Relaxed structures from a DFT study of these cases:
- tricarbonyl(trimethylenemethane)ruthenium adsorbed on a full inhibitor layer of aniline (bound by aniline → C6H6N* + ½ H2; 4.5 per nm²) on bare TiN(100)
- the reaction Ru(tmm)(CO)3 → Ru(tmm)(CO)2* + CO* (Ru(tmm)(CO)3 = tricarbonyl(trimethylenemethane)ruthenium) at a full inhibitor layer of aniline (bound by aniline → C6H6N* + ½ H2; 4.5 per nm²) on bare TiN(100)
- the reaction [C6H6N]* + Ru(tmm)(CO)3 → [C6H6N]Ru(tmm)(CO)2* + CO (Ru(tmm)(CO)3 = tricarbonyl(trimethylenemethane)ruthenium) at a full inhibitor layer of aniline (bound by aniline → C6H6N* + ½ H2; 4.5 per nm²) on bare TiN(100)
- tricarbonyl(trimethylenemethane)ruthenium adsorbed on a full inhibitor layer of aniline (bound by aniline → C6H6N* + ½ H2; 4.5 per nm²), less one molecule per cell, on bare TiN(100)
- the reaction Ru(tmm)(CO)3 → Ru(tmm)(CO)2* + CO* (Ru(tmm)(CO)3 = tricarbonyl(trimethylenemethane)ruthenium) at a full inhibitor layer of aniline (bound by aniline → C6H6N* + ½ H2; 4.5 per nm²), less one molecule per cell, on bare TiN(100)
- the reaction [C6H6N]* + Ru(tmm)(CO)3 → [C6H6N]Ru(tmm)(CO)2* + CO (Ru(tmm)(CO)3 = tricarbonyl(trimethylenemethane)ruthenium) at a full inhibitor layer of aniline (bound by aniline → C6H6N* + ½ H2; 4.5 per nm²), less one molecule per cell, on bare TiN(100)

They can include metastable forms and reference structures, such as a clean host or a free molecule. Learned potentials proposed many of the starting structures, and made any amorphous part.

A slab (C49H48N87O3RuTi80), relaxed in r2SCAN+rVV10 with the first 80 atoms held:
268
Lattice="13.3585 0 0 0 13.3585 0 0 0 30" pbc="T T F"
N 0 0 6
N 6.679 0 6
Ti 4.676 0.668 6
Ti 11.355 0.668 6
N 2.672 1.336 6
N 9.351 1.336 6
Ti 0.668 2.004 6
Ti 7.347 2.004 6
N 5.343 2.672 6
N 12.023 2.672 6
Ti 3.34 3.34 6
Ti 10.019 3.34 6
N 1.336 4.008 6
N 8.015 4.008 6
Ti 6.011 4.676 6
Ti 12.691 4.676 6
N 4.008 5.343 6
N 10.687 5.343 6
Ti 2.004 6.011 6
Ti 8.683 6.011 6
N 0 6.679 6
N 6.679 6.679 6
Ti 4.676 7.347 6
Ti 11.355 7.347 6
N 2.672 8.015 6
N 9.351 8.015 6
Ti 0.668 8.683 6
Ti 7.347 8.683 6
N 5.343 9.351 6
N 12.023 9.351 6
Ti 3.34 10.019 6
Ti 10.019 10.019 6
N 1.336 10.687 6
N 8.015 10.687 6
Ti 6.011 11.355 6
Ti 12.691 11.355 6
N 4.008 12.023 6
N 10.687 12.023 6
Ti 2.004 12.691 6
Ti 8.683 12.691 6
Ti 0 0 8.112
Ti 6.679 0 8.112
N 4.676 0.668 8.112
N 11.355 0.668 8.112
Ti 2.672 1.336 8.112
Ti 9.351 1.336 8.112
N 0.668 2.004 8.112
N 7.347 2.004 8.112
Ti 5.343 2.672 8.112
Ti 12.023 2.672 8.112
N 3.34 3.34 8.112
N 10.019 3.34 8.112
Ti 1.336 4.008 8.112
Ti 8.015 4.008 8.112
N 6.011 4.676 8.112
N 12.691 4.676 8.112
Ti 4.008 5.343 8.112
Ti 10.687 5.343 8.112
N 2.004 6.011 8.112
N 8.683 6.011 8.112
Ti 0 6.679 8.112
Ti 6.679 6.679 8.112
N 4.676 7.347 8.112
N 11.355 7.347 8.112
Ti 2.672 8.015 8.112
Ti 9.351 8.015 8.112
N 0.668 8.683 8.112
N 7.347 8.683 8.112
Ti 5.343 9.351 8.112
Ti 12.023 9.351 8.112
N 3.34 10.019 8.112
N 10.019 10.019 8.112
Ti 1.336 10.687 8.112
Ti 8.015 10.687 8.112
N 6.011 11.355 8.112
N 12.691 11.355 8.112
Ti 4.008 12.023 8.112
Ti 10.687 12.023 8.112
N 2.004 12.691 8.112
N 8.683 12.691 8.112
N 13.356 0 10.213
Ti 11.377 0.639 10.247
Ti 4.701 0.652 10.214
N 2.68 1.332 10.243
N 9.359 1.33 10.237
Ti 0.672 2.006 10.225
Ti 7.351 2.001 10.218
N 5.337 2.681 10.242
N 12.017 2.677 10.24
Ti 3.309 3.363 10.23
Ti 9.987 3.358 10.222
Ti 6.055 4.685 10.227
Ti 12.736 4.689 10.223
N 4.01 5.342 10.243
N 10.685 5.348 10.249
Ti 1.969 6.004 10.218
Ti 8.637 6.009 10.227
Ti 4.71 7.321 10.218
Ti 11.375 7.343 10.229
N 2.676 8.011 10.235
Ti 0.652 8.679 10.236
Ti 7.352 8.679 10.227
N 5.339 9.358 10.24
Ti 3.313 10.035 10.228
Ti 6.054 11.37 10.214
N 4.009 12.023 10.239
Ti 1.964 12.685 10.238
Ti 8.654 12.682 10.229
N 6.681 0.006 10.251
N 1.338 4.006 10.251
N 8.016 4.004 10.256
N 6.679 6.682 10.259
N 13.356 6.684 10.259
N 9.356 8.012 10.252
N 12.012 9.355 10.251
Ti 10.004 10.043 10.251
N 1.333 10.681 10.263
N 8.019 10.682 10.26
Ti 12.718 11.348 10.264
N 10.689 12.021 10.264
Ti 2.686 1.348 12.229
Ti 9.363 1.34 12.225
Ti 5.355 2.668 12.223
Ti 12.032 2.676 12.217
Ti 10.676 5.353 12.233
Ti 2.669 8.029 12.206
Ti 5.35 9.352 12.222
Ti 4.003 12.025 12.233
Ti 0.006 0.01 12.315
N 4.664 0.676 12.34
N 0.678 2.004 12.284
N 7.355 1.997 12.282
N 10.028 3.348 12.344
N 5.995 4.662 12.334
Ti 3.999 5.334 12.254
N 2.026 6.02 12.313
N 11.333 7.331 12.333
N 4.668 7.366 12.303
Ti 9.328 8.02 12.251
N 0.682 8.668 12.316
N 7.341 8.669 12.304
Ti 12.028 9.333 12.297
N 5.991 11.369 12.316
Ti 10.683 12.038 12.317
N 2.042 12.697 12.326
N 8.694 12.703 12.327
N 11.342 0.694 12.354
N 3.347 3.338 12.357
N 12.685 4.673 12.354
N 8.683 6.018 12.356
N 3.351 10.017 12.374
N 10.01 10.019 12.361
N 12.68 11.349 12.358
Ti 6.652 0.016 12.501
Ti 8.035 3.984 12.52
Ti 13.351 6.648 12.505
Ti 6.64 6.675 12.537
Ti 1.365 10.669 12.48
Ti 8.017 10.686 12.509
Ti 1.359 3.978 12.551
H 3.802 6.498 14.167
H 10.101 2.222 14.432
N 6.758 0.156 14.466
C 0.276 0.261 14.454
N 1.207 3.815 14.498
N 7.922 3.816 14.498
N 6.477 6.618 14.513
N 0.08 6.782 14.489
H 9.674 8.778 14.488
N 7.72 10.542 14.459
N 1.167 10.717 14.486
O 11.936 9.112 14.557
O 10.754 12.286 14.632
H 7.659 0.559 14.72
H 3.64 2.713 14.682
H 11.441 4.972 14.669
H 0.771 7.489 14.735
H 0.329 11.263 14.663
H 4.224 12.614 14.692
H 0.353 4.291 14.778
H 7.169 4.412 14.835
H 3.209 9.05 14.777
H 7.029 11.22 14.764
H 7.363 6.806 14.978
C 4.158 6.123 15.12
C 8.987 8.682 15.324
C 9.582 2.255 15.386
C 5.529 6.23 15.431
C 7.934 9.607 15.427
O 0.531 0.432 15.548
C 8.437 3.073 15.525
C 3.039 2.624 15.581
C 1.751 3.189 15.598
C 11.769 5.405 15.613
C 12.813 6.355 15.626
C 11.912 9.624 15.601
C 11.363 11.929 15.567
C 4.812 12.596 15.609
C 6.127 13.093 15.607
C 2.736 9.347 15.708
C 1.646 10.246 15.656
H 2.172 5.767 15.794
C 3.214 5.79 16.082
H 10.133 7.144 16.268
H 11.086 1.081 16.358
C 9.28 7.802 16.357
C 10.167 1.642 16.49
C 7.122 9.543 16.583
H 4.596 1.681 16.702
C 3.584 2.067 16.727
H 10.363 4.264 16.746
H 6.282 10.225 16.673
C 1.03 3.14 16.808
C 7.856 3.132 16.814
H 0.036 3.572 16.844
C 11.169 4.982 16.792
C 5.889 5.921 16.76
H 3.179 11.881 16.774
C 4.208 12.206 16.792
C 6.808 13.139 16.842
H 7.827 0.15 16.851
H 6.936 3.69 16.938
C 13.212 6.852 16.889
H 0.657 7.582 16.932
H 4.099 8.236 16.909
C 3.249 8.907 16.911
C 1.095 10.67 16.906
H 0.535 11.631 16.914
H 6.933 5.98 17.033
Ru 11.968 10.886 16.975
C 3.59 5.51 17.385
C 8.504 7.787 17.51
C 7.407 8.65 17.598
C 4.943 5.57 17.709
H 9.503 11.916 17.713
C 9.624 1.787 17.76
H 9.439 10.08 17.785
C 2.855 2.012 17.911
C 1.57 2.548 17.936
C 8.447 2.524 17.902
C 10.017 10.983 17.917
C 11.587 5.473 18.023
C 4.889 12.265 18.002
C 6.199 12.736 18.015
H 2.847 5.235 18.123
C 12.617 6.411 18.057
C 2.702 9.329 18.128
C 1.647 10.223 18.112
H 8.742 7.103 18.316
H 6.771 8.63 18.477
H 10.096 1.341 18.625
H 5.27 5.338 18.717
H 11.422 13.114 18.686
H 3.29 1.562 18.795
H 0.984 2.517 18.848
H 11.201 8.82 18.775
C 11.9 12.156 18.834
H 7.979 2.614 18.877
H 11.118 5.126 18.936
C 11.773 9.728 18.924
C 11.098 10.977 18.868
H 4.398 11.954 18.917
H 6.755 12.787 18.946
H 12.965 6.806 19.005
H 1.262 10.618 19.044
H 3.126 8.989 19.065
H 12.844 12.173 19.368
H 12.702 9.636 19.472

A slab (C49H48N87O3RuTi80), relaxed in r2SCAN+rVV10 with the first 80 atoms held:
268
Lattice="13.3585 0 0 0 13.3585 0 0 0 30" pbc="T T F"
N 0 0 6
N 6.679 0 6
Ti 4.676 0.668 6
Ti 11.355 0.668 6
N 2.672 1.336 6
N 9.351 1.336 6
Ti 0.668 2.004 6
Ti 7.347 2.004 6
N 5.343 2.672 6
N 12.023 2.672 6
Ti 3.34 3.34 6
Ti 10.019 3.34 6
N 1.336 4.008 6
N 8.015 4.008 6
Ti 6.011 4.676 6
Ti 12.691 4.676 6
N 4.008 5.343 6
N 10.687 5.343 6
Ti 2.004 6.011 6
Ti 8.683 6.011 6
N 0 6.679 6
N 6.679 6.679 6
Ti 4.676 7.347 6
Ti 11.355 7.347 6
N 2.672 8.015 6
N 9.351 8.015 6
Ti 0.668 8.683 6
Ti 7.347 8.683 6
N 5.343 9.351 6
N 12.023 9.351 6
Ti 3.34 10.019 6
Ti 10.019 10.019 6
N 1.336 10.687 6
N 8.015 10.687 6
Ti 6.011 11.355 6
Ti 12.691 11.355 6
N 4.008 12.023 6
N 10.687 12.023 6
Ti 2.004 12.691 6
Ti 8.683 12.691 6
Ti 0 0 8.112
Ti 6.679 0 8.112
N 4.676 0.668 8.112
N 11.355 0.668 8.112
Ti 2.672 1.336 8.112
Ti 9.351 1.336 8.112
N 0.668 2.004 8.112
N 7.347 2.004 8.112
Ti 5.343 2.672 8.112
Ti 12.023 2.672 8.112
N 3.34 3.34 8.112
N 10.019 3.34 8.112
Ti 1.336 4.008 8.112
Ti 8.015 4.008 8.112
N 6.011 4.676 8.112
N 12.691 4.676 8.112
Ti 4.008 5.343 8.112
Ti 10.687 5.343 8.112
N 2.004 6.011 8.112
N 8.683 6.011 8.112
Ti 0 6.679 8.112
Ti 6.679 6.679 8.112
N 4.676 7.347 8.112
N 11.355 7.347 8.112
Ti 2.672 8.015 8.112
Ti 9.351 8.015 8.112
N 0.668 8.683 8.112
N 7.347 8.683 8.112
Ti 5.343 9.351 8.112
Ti 12.023 9.351 8.112
N 3.34 10.019 8.112
N 10.019 10.019 8.112
Ti 1.336 10.687 8.112
Ti 8.015 10.687 8.112
N 6.011 11.355 8.112
N 12.691 11.355 8.112
Ti 4.008 12.023 8.112
Ti 10.687 12.023 8.112
N 2.004 12.691 8.112
N 8.683 12.691 8.112
N 13.357 0.004 10.217
Ti 11.373 0.641 10.25
Ti 4.697 0.651 10.219
N 2.678 1.331 10.234
N 9.357 1.328 10.235
Ti 0.676 2.017 10.227
Ti 7.352 1.998 10.227
N 5.342 2.676 10.235
N 12.017 2.677 10.237
Ti 3.318 3.351 10.213
Ti 9.99 3.353 10.217
N 1.341 4.009 10.245
Ti 6.059 4.688 10.226
Ti 12.731 4.695 10.221
N 4.009 5.343 10.245
N 10.685 5.348 10.249
Ti 1.963 6.005 10.218
Ti 8.641 6.005 10.223
Ti 4.704 7.33 10.216
Ti 11.374 7.346 10.235
N 2.674 8.011 10.242
N 9.356 8.011 10.246
Ti 0.652 8.683 10.247
Ti 7.352 8.679 10.236
N 5.341 9.357 10.238
Ti 3.318 10.033 10.222
Ti 10.007 10.037 10.246
Ti 6.053 11.369 10.227
N 4.008 12.022 10.243
Ti 1.969 12.688 10.232
Ti 8.654 12.675 10.231
N 6.681 0.004 10.257
N 8.018 4 10.254
N 6.678 6.685 10.26
N 13.355 6.688 10.261
N 12.014 9.354 10.255
N 1.333 10.682 10.26
N 8.02 10.679 10.26
Ti 12.711 11.346 10.253
N 10.688 12.02 10.263
Ti 2.666 1.348 12.237
Ti 9.353 1.338 12.225
Ti 5.354 2.661 12.213
Ti 12.029 2.682 12.215
Ti 3.999 5.343 12.235
Ti 10.676 5.347 12.236
Ti 2.669 8.024 12.22
Ti 5.348 9.343 12.219
Ti 3.993 12.031 12.237
Ti 13.35 0.023 12.304
N 4.652 0.67 12.325
N 11.328 0.691 12.342
N 0.682 2.031 12.315
N 7.351 2.003 12.328
N 3.373 3.336 12.313
N 10.039 3.335 12.335
N 6.006 4.672 12.323
N 12.685 4.675 12.328
N 2.023 6.018 12.326
N 8.685 6.012 12.336
N 4.641 7.35 12.316
N 11.329 7.332 12.33
Ti 9.323 8.013 12.252
N 7.337 8.672 12.338
Ti 12.035 9.336 12.308
N 10.025 10.012 12.333
N 6.005 11.358 12.333
N 12.683 11.356 12.339
Ti 10.695 12.031 12.318
N 2.019 12.712 12.319
N 8.689 12.694 12.337
N 0.681 8.681 12.365
N 3.359 10.01 12.352
Ti 1.363 10.695 12.444
Ti 1.378 3.995 12.504
Ti 8.05 3.996 12.52
Ti 13.341 6.639 12.523
Ti 6.643 6.651 12.525
Ti 8.042 10.686 12.53
Ti 6.653 13.346 12.513
H 3.088 1.834 14.331
H 9.741 8.556 14.338
C 13.052 0.655 14.404
N 6.582 0.164 14.489
H 9.51 1.756 14.504
N 1.473 3.987 14.468
N 8.089 4.052 14.493
N 6.421 6.713 14.497
N 13.29 6.673 14.512
N 8.029 10.602 14.503
N 1.416 11.052 14.454
H 5.403 4.23 14.586
H 11.847 4.409 14.566
O 11.985 9.16 14.575
H 5.076 11.3 14.554
H 1.17 12.024 14.62
O 10.868 12.181 14.625
H 2.207 8.55 14.743
H 7.159 0.948 14.789
H 1.087 4.853 14.841
H 7.699 4.948 14.788
H 0.427 7.507 14.816
H 6.844 7.574 14.841
H 7.571 11.416 14.906
C 2.461 1.898 15.222
C 9.073 8.52 15.197
O 12.644 1.238 15.293
C 5.142 4.848 15.437
C 8.232 9.626 15.441
C 9.1 2.06 15.466
C 1.715 3.073 15.453
C 11.879 4.946 15.508
C 5.613 6.176 15.482
C 5.13 11.841 15.495
C 11.525 11.868 15.547
C 8.388 3.273 15.573
C 12.613 6.146 15.589
C 12.051 9.639 15.637
C 1.514 10.399 15.61
C 5.905 13.016 15.57
C 1.964 9.058 15.673
H 9.918 6.684 15.911
H 3.221 0.056 16
C 9.252 7.51 16.133
C 2.625 0.936 16.208
H 9.991 0.392 16.45
H 4.213 3.237 16.493
C 4.503 4.279 16.531
H 3.995 10.369 16.549
C 9.421 1.302 16.583
H 10.803 3.432 16.555
C 11.303 4.384 16.638
C 5.302 6.926 16.633
C 4.542 11.3 16.631
H 5.604 7.964 16.67
C 7.608 9.677 16.707
C 6.005 0.288 16.83
C 1.221 3.268 16.76
H 6.568 1.211 16.907
C 8.015 3.673 16.879
C 12.681 6.77 16.855
H 2.549 7.409 16.876
C 2.19 8.431 16.876
H 6.984 10.531 16.947
C 1.206 11.052 16.857
H 1.147 12.137 16.851
H 0.687 4.184 16.984
H 7.472 4.605 16.998
H 13.226 7.699 16.956
Ru 12.162 10.918 16.991
C 8.6 7.568 17.36
C 2.071 1.122 17.47
C 7.792 8.669 17.637
C 1.388 2.307 17.738
C 4.267 5.016 17.685
C 4.663 6.35 17.718
H 9.64 11.928 17.682
C 9.046 1.716 17.855
C 11.394 5.006 17.878
H 9.686 10.114 17.941
C 4.68 11.916 17.869
C 8.34 2.912 17.986
C 12.083 6.211 17.97
C 10.215 11.053 17.966
C 5.409 13.102 17.952
H 8.737 6.777 18.086
C 1.984 9.097 18.092
C 1.519 10.397 18.066
H 2.217 0.375 18.241
H 3.777 4.557 18.535
H 11.566 13.301 18.464
H 4.47 6.956 18.597
H 7.291 8.743 18.597
H 9.292 1.119 18.724
H 0.98 2.487 18.727
H 10.94 4.551 18.749
H 4.228 11.478 18.75
C 12.073 12.379 18.718
H 5.512 0.254 18.903
H 12.169 6.719 18.925
C 11.307 11.188 18.886
H 8.037 3.258 18.969
H 2.185 8.596 19.031
H 11.428 9.043 19.037
H 1.414 10.952 18.991
C 11.997 9.963 19.087
H 13.014 12.488 19.246
H 12.908 9.94 19.667

A slab (C42H42N87Ti80), relaxed in r2SCAN+rVV10 with the first 80 atoms held:
251
Lattice="13.3585 0 0 0 13.3585 0 0 0 27.5" pbc="T T F"
N 0 0 6
N 6.679 0 6
Ti 4.676 0.668 6
Ti 11.355 0.668 6
N 2.672 1.336 6
N 9.351 1.336 6
Ti 0.668 2.004 6
Ti 7.347 2.004 6
N 5.343 2.672 6
N 12.023 2.672 6
Ti 3.34 3.34 6
Ti 10.019 3.34 6
N 1.336 4.008 6
N 8.015 4.008 6
Ti 6.011 4.676 6
Ti 12.691 4.676 6
N 4.008 5.343 6
N 10.687 5.343 6
Ti 2.004 6.011 6
Ti 8.683 6.011 6
N 0 6.679 6
N 6.679 6.679 6
Ti 4.676 7.347 6
Ti 11.355 7.347 6
N 2.672 8.015 6
N 9.351 8.015 6
Ti 0.668 8.683 6
Ti 7.347 8.683 6
N 5.343 9.351 6
N 12.023 9.351 6
Ti 3.34 10.019 6
Ti 10.019 10.019 6
N 1.336 10.687 6
N 8.015 10.687 6
Ti 6.011 11.355 6
Ti 12.691 11.355 6
N 4.008 12.023 6
N 10.687 12.023 6
Ti 2.004 12.691 6
Ti 8.683 12.691 6
Ti 0 0 8.112
Ti 6.679 0 8.112
N 4.676 0.668 8.112
N 11.355 0.668 8.112
Ti 2.672 1.336 8.112
Ti 9.351 1.336 8.112
N 0.668 2.004 8.112
N 7.347 2.004 8.112
Ti 5.343 2.672 8.112
Ti 12.023 2.672 8.112
N 3.34 3.34 8.112
N 10.019 3.34 8.112
Ti 1.336 4.008 8.112
Ti 8.015 4.008 8.112
N 6.011 4.676 8.112
N 12.691 4.676 8.112
Ti 4.008 5.343 8.112
Ti 10.687 5.343 8.112
N 2.004 6.011 8.112
N 8.683 6.011 8.112
Ti 0 6.679 8.112
Ti 6.679 6.679 8.112
N 4.676 7.347 8.112
N 11.355 7.347 8.112
Ti 2.672 8.015 8.112
Ti 9.351 8.015 8.112
N 0.668 8.683 8.112
N 7.347 8.683 8.112
Ti 5.343 9.351 8.112
Ti 12.023 9.351 8.112
N 3.34 10.019 8.112
N 10.019 10.019 8.112
Ti 1.336 10.687 8.112
Ti 8.015 10.687 8.112
N 6.011 11.355 8.112
N 12.691 11.355 8.112
Ti 4.008 12.023 8.112
Ti 10.687 12.023 8.112
N 2.004 12.691 8.112
N 8.683 12.691 8.112
N 13.354 0.007 10.241
Ti 4.685 0.656 10.228
Ti 11.34 0.667 10.234
N 2.677 1.331 10.245
N 9.35 1.331 10.241
Ti 0.688 2.027 10.212
Ti 7.361 1.989 10.236
N 5.343 2.678 10.242
N 12.019 2.679 10.237
Ti 3.315 3.346 10.227
Ti 9.987 3.355 10.223
Ti 6.056 4.692 10.23
Ti 12.726 4.69 10.22
N 4.01 5.344 10.246
N 10.688 5.344 10.244
Ti 1.968 6.011 10.228
Ti 8.649 6.008 10.224
Ti 4.702 7.337 10.228
Ti 11.385 7.333 10.224
N 2.681 8.008 10.248
N 9.359 8.011 10.241
Ti 0.676 8.675 10.224
Ti 7.348 8.678 10.236
N 5.338 9.359 10.242
N 12.015 9.353 10.237
Ti 3.308 10.031 10.235
Ti 9.982 10.038 10.221
Ti 12.728 11.339 10.217
Ti 6.054 11.365 10.234
N 4.014 12.02 10.25
N 10.687 12.023 10.244
Ti 1.994 12.683 10.224
Ti 8.644 12.687 10.222
N 6.672 0.004 10.261
N 1.339 4.013 10.255
N 8.016 4.001 10.259
N 0.002 6.684 10.256
N 6.681 6.686 10.263
N 1.337 10.682 10.253
N 8.015 10.682 10.255
Ti 5.351 2.659 12.22
Ti 12.042 2.663 12.217
Ti 10.696 5.339 12.248
Ti 4.011 5.352 12.237
Ti 9.35 8.023 12.223
Ti 5.36 9.344 12.227
Ti 12.036 9.357 12.224
Ti 10.69 12.031 12.229
Ti 13.352 13.35 12.231
N 4.643 0.671 12.327
Ti 9.349 1.33 12.273
Ti 2.645 1.352 12.281
N 0.655 1.997 12.288
N 7.34 1.986 12.312
N 3.363 3.345 12.341
N 10.041 3.348 12.308
N 6.017 4.676 12.341
N 12.675 4.677 12.321
N 8.705 6.016 12.335
N 4.662 7.352 12.345
N 11.343 7.364 12.331
Ti 2.663 8.021 12.253
N 0.669 8.671 12.302
N 7.358 8.682 12.341
N 10.036 10.02 12.34
N 6.008 11.354 12.341
Ti 3.987 12.029 12.25
N 1.999 12.693 12.335
N 8.691 12.698 12.326
N 11.363 0.67 12.383
N 2.018 6.018 12.354
N 3.35 10.025 12.353
N 12.674 11.367 12.35
Ti 1.369 4.025 12.485
Ti 8.038 4.001 12.495
Ti 6.667 6.668 12.523
Ti 13.327 6.687 12.519
Ti 1.339 10.684 12.497
Ti 6.65 13.343 12.519
Ti 8.056 10.684 12.555
H 10.081 2.083 14.153
H 10.622 6.221 14.341
H 4.856 4.803 14.423
H 3.206 8.87 14.385
N 6.466 0.119 14.499
H 3.084 1.892 14.532
N 1.255 3.825 14.464
N 8.026 3.78 14.478
N 13.277 6.666 14.503
N 6.684 6.776 14.52
N 1.125 10.544 14.471
N 8.089 10.781 14.509
H 10.007 8.896 14.656
H 6.937 0.967 14.808
H 0.6 4.504 14.841
H 5.357 11.051 14.758
H 0.41 11.174 14.824
H 7.569 11.626 14.761
C 2.106 1.611 14.937
H 7.391 4.423 14.942
H 0.807 6.95 14.912
H 7.343 7.475 14.857
C 9.401 1.831 14.963
C 1.125 2.618 15.094
C 11.107 5.817 15.229
C 8.421 2.788 15.327
C 2.562 8.749 15.255
H 2.689 12.948 15.345
C 5.075 5.176 15.418
C 1.485 9.645 15.432
H 10.474 0.051 15.467
C 1.924 0.343 15.477
C 12.467 6.11 15.461
C 5.047 11.766 15.513
C 5.564 13.077 15.466
C 6.051 6.185 15.582
C 9.551 9.163 15.608
C 8.554 10.158 15.642
C 9.716 0.758 15.79
C 13.34 2.303 15.857
H 12.579 3.064 16.004
H 9.258 5.121 16.018
H 3.811 7.242 16.116
C 0.781 0.047 16.21
C 10.309 5.264 16.221
H 3.665 3.85 16.323
C 2.958 7.889 16.273
C 13.183 1.044 16.41
C 5.173 0.602 16.495
H 5.509 1.631 16.453
C 4.426 4.603 16.503
C 7.872 2.663 16.623
H 3.949 10.313 16.636
C 4.282 11.341 16.596
C 12.976 5.792 16.74
H 10.829 7.861 16.726
C 0.799 9.584 16.666
H 0.673 12.432 16.673
C 10.036 8.595 16.78
H 13.291 10.222 16.814
H 0.661 6.003 16.945
C 6.36 6.561 16.91
C 8.05 10.526 16.91
C 9.1 0.611 17.024
H 12.299 0.837 17.004
H 7.156 3.41 16.959
H 7.278 11.286 16.96
H 7.111 7.33 17.074
C 8.204 1.598 17.44
C 10.834 4.943 17.466
C 2.301 7.883 17.496
C 4.396 0.173 17.556
C 3.962 12.21 17.63
C 12.176 5.222 17.715
C 1.209 8.734 17.676
H 9.326 13.122 17.658
C 4.739 4.996 17.799
C 5.715 5.977 17.987
C 9.521 8.965 18.017
C 8.519 9.932 18.068
H 10.203 4.503 18.227
H 4.118 0.882 18.329
H 2.629 7.221 18.286
H 7.737 1.521 18.416
H 3.366 11.867 18.467
H 4.233 4.552 18.647
H 0.663 8.724 18.612
H 12.61 4.986 18.68
H 9.899 8.508 18.923
H 5.973 6.298 18.99
H 8.101 10.233 19.022
